Relaxed structures: Pm-3m Sr3BiN(100) on P21/m ZrS3(001)

2 cells of Sr3BiN(100) on 3 of ZrS3(001), with [001] along [100]; the film is strained by +4.7% and −1.3% in the plane and −0.5% along its normal. The learned potential PET-MAD placed the film on the substrate, for up to three pairs of terminations. DFT then relaxed up to 6 Å on each side of the interface, with the rest of the substrate held and the rest of the film rigid, and the same atoms of each slab alone.

The interface (10 Bi, 10 N, 54 S, 30 Sr and 18 Zr atoms), relaxed in r2SCAN+rVV10:
122
Lattice="0 5.1429 0 -10.9101 0 0 0 0 67.2" pbc="T T F"
S -10.007 1.978 7.608
S -6.37 1.978 7.608
S -2.734 1.978 7.608
S -10 5.057 7.601
S -6.364 5.057 7.601
S -2.727 5.057 7.601
Zr -8.184 0.947 9.177
Zr -4.548 0.947 9.177
Zr -0.911 0.947 9.177
S -8.183 3.519 10.089
S -4.546 3.519 10.089
S -0.909 3.519 10.089
S -10.002 0.942 11.041
S -6.365 0.942 11.041
S -2.728 0.942 11.041
Zr -10.001 3.515 11.952
Zr -6.364 3.515 11.952
Zr -2.728 3.515 11.952
S -8.183 2.474 13.512
S -4.546 2.474 13.512
S -0.909 2.474 13.512
S -8.183 4.537 13.532
S -4.546 4.537 13.532
S -0.909 4.537 13.532
S -10.001 1.086 16.552
S -6.364 1.086 16.552
S -2.728 1.086 16.552
S -10.001 3.149 16.572
S -6.364 3.149 16.572
S -2.728 3.149 16.572
Zr -8.183 2.108 18.131
Zr -4.546 2.108 18.131
Zr -0.909 2.108 18.131
S -8.183 4.681 19.028
S -4.546 4.681 19.028
S -0.909 4.681 19.028
S -10.001 2.108 20.001
S -6.364 2.108 20.001
S -2.728 2.108 20.001
Zr -10.001 4.681 20.898
Zr -6.364 4.681 20.898
Zr -2.728 4.681 20.898
S -8.183 0.56 22.478
S -4.546 0.56 22.478
S -0.909 0.56 22.478
S -8.183 3.64 22.458
S -4.546 3.64 22.458
S -0.909 3.64 22.458
S -10.001 2.251 25.498
S -6.364 2.251 25.498
S -2.728 2.251 25.498
S -10.001 4.315 25.518
S -6.364 4.315 25.518
S -2.728 4.315 25.518
Zr -8.183 3.274 27.078
Zr -4.546 3.274 27.078
Zr -0.909 3.274 27.078
S -8.192 0.703 27.957
S -4.532 0.703 28.005
S -0.897 0.703 28.022
S -10.013 3.273 28.938
S -6.348 3.273 28.917
S -2.722 3.273 28.968
Zr -2.723 0.702 29.838
Zr -9.916 0.702 29.905
Zr -6.434 0.702 29.85
S -8.15 1.987 31.292
S -8.152 4.558 31.292
S -4.552 1.742 31.442
S -4.553 4.8 31.437
S -0.89 1.739 31.5
S -0.891 4.808 31.5
Sr -9.625 3.267 33.641
Sr -6.602 0.693 33.663
N -7.304 3.263 34.09
Bi -10.098 0.691 36.25
Sr -2.09 3.26 36.291
Sr -7.064 3.262 36.363
Bi -4.573 0.69 36.589
Sr -10.069 3.261 38.746
Sr -7.344 0.69 38.843
Sr -1.845 0.689 38.821
N -1.866 3.261 38.81
N -7.324 3.261 38.953
Sr -4.571 3.261 38.974
Bi -10.044 0.689 41.463
Bi -4.588 0.689 41.463
Sr -7.316 3.261 41.463
Sr -1.861 3.261 41.463
Sr -7.316 0.689 44.055
Sr -1.861 0.689 44.055
Sr -10.044 3.261 44.055
N -7.316 3.261 44.055
Sr -4.588 3.261 44.055
N -1.861 3.261 44.055
Bi -10.044 0.689 46.646
Bi -4.588 0.689 46.646
Sr -7.316 3.261 46.646
Sr -1.861 3.261 46.646
Sr -7.316 0.689 49.238
Sr -1.861 0.689 49.238
Sr -10.044 3.261 49.238
N -7.316 3.261 49.238
Sr -4.588 3.261 49.238
N -1.861 3.261 49.238
Bi -10.044 0.689 51.83
Bi -4.588 0.689 51.83
Sr -7.316 3.261 51.83
Sr -1.861 3.261 51.83
Sr -10.052 3.261 54.297
Sr -7.28 0.689 54.422
Sr -1.89 0.69 54.444
N -1.875 3.26 54.368
N -7.339 3.26 54.491
Sr -4.541 3.26 54.524
Bi -10.01 0.69 56.789
Sr -7.554 3.259 56.936
Bi -4.638 0.685 57.05
Sr -1.442 3.26 57.001
Sr -4.208 3.255 59.342
N -1.968 3.258 59.415
Sr -1.279 0.687 59.557

The strained slab of Pm-3m Sr3BiN(100) alone (10 Bi, 10 N and 30 Sr atoms), relaxed in r2SCAN+rVV10:
50
Lattice="0 5.1429 0 -10.9101 0 0 0 0 40.32" pbc="T T F"
Sr -6.743 0.686 7.266
N -7.419 3.254 7.408
Sr -9.676 3.255 7.531
Bi -10.078 0.684 9.758
Sr -6.869 3.257 9.816
Sr -2.069 3.257 9.891
Bi -4.516 0.686 10.011
Sr -9.964 3.257 12.282
N -1.862 3.257 12.322
Sr -7.304 0.686 12.365
Sr -1.811 0.686 12.393
N -7.304 3.257 12.411
Sr -4.569 3.257 12.514
Bi -10.019 0.686 14.977
Bi -4.564 0.686 14.977
Sr -7.291 3.258 14.977
Sr -1.836 3.258 14.977
Sr -7.291 0.686 17.568
Sr -1.836 0.686 17.568
Sr -10.019 3.258 17.568
N -7.291 3.258 17.568
Sr -4.564 3.258 17.568
N -1.836 3.258 17.568
Bi -10.019 0.686 20.16
Bi -4.564 0.686 20.16
Sr -7.291 3.258 20.16
Sr -1.836 3.258 20.16
Sr -7.291 0.686 22.752
Sr -1.836 0.686 22.752
Sr -10.019 3.258 22.752
N -7.291 3.258 22.752
Sr -4.564 3.258 22.752
N -1.836 3.258 22.752
Bi -10.019 0.686 25.343
Bi -4.564 0.686 25.343
Sr -7.291 3.258 25.343
Sr -1.836 3.258 25.343
Sr -10.027 3.258 27.811
Sr -7.255 0.686 27.936
N -1.85 3.256 27.882
Sr -1.865 0.686 27.958
N -7.314 3.257 28.005
Sr -4.516 3.257 28.038
Bi -9.985 0.686 30.303
Sr -7.529 3.256 30.45
Sr -1.417 3.257 30.514
Bi -4.613 0.682 30.563
Sr -4.184 3.252 32.856
N -1.943 3.255 32.929
Sr -1.255 0.684 33.071
